Relaxed surfaces of SnSe (Pnma)

Miller indices refer to the conventional cell with roughly a = 11.6 Å, b = 4.2 Å, c = 4.5 Å. A slab's termination, or an adsorbate's site, needn't be the most stable one. Unless it was free, the lattice is the bulk crystal's, which may come from another functional.

A (100) slab (4 Se and 4 Sn atoms), relaxed in r2SCAN+rVV10:
8
Lattice="4.1212 0 0 0 4.5766 0 0 0 23.0903" pbc="T T F"
Sn 1.03 1.825 7.19
Se 3.091 4.544 7.455
Se 1.03 2.252 9.864
Sn 3.091 4.103 10.149
Sn 1.03 0.474 12.941
Se 3.091 2.324 13.226
Se 1.03 0.032 15.635
Sn 3.091 2.752 15.9

A (011) slab (16 Se and 16 Sn atoms), relaxed in r2SCAN+rVV10:
32
Lattice="6.1587 0 0 0 11.5271 0 0 0 24.91" pbc="T T F"
Se 0.114 1.665 7.204
Se 3.193 4.099 7.204
Sn 3.516 1.399 7.323
Sn 0.437 4.365 7.323
Se 1.767 7.366 8.696
Se 4.846 9.925 8.696
Sn 4.548 7.258 8.876
Sn 1.469 10.033 8.876
Sn 0.378 1.463 9.961
Sn 3.458 4.301 9.961
Se 3.211 1.602 10.096
Se 0.132 4.162 10.096
Sn 1.487 7.13 11.488
Sn 4.566 10.161 11.488
Se 4.823 7.434 11.63
Se 1.744 9.857 11.63
Se 0.186 1.67 13.28
Se 3.265 4.093 13.28
Sn 3.522 1.367 13.422
Sn 0.442 4.397 13.422
Se 1.797 7.365 14.814
Se 4.877 9.925 14.814
Sn 4.63 7.226 14.949
Sn 1.551 10.064 14.949
Sn 0.46 1.495 16.034
Sn 3.54 4.269 16.034
Se 3.242 1.602 16.214
Se 0.162 4.162 16.214
Sn 1.492 7.163 17.587
Sn 4.572 10.128 17.587
Se 4.894 7.428 17.706
Se 1.815 9.862 17.706
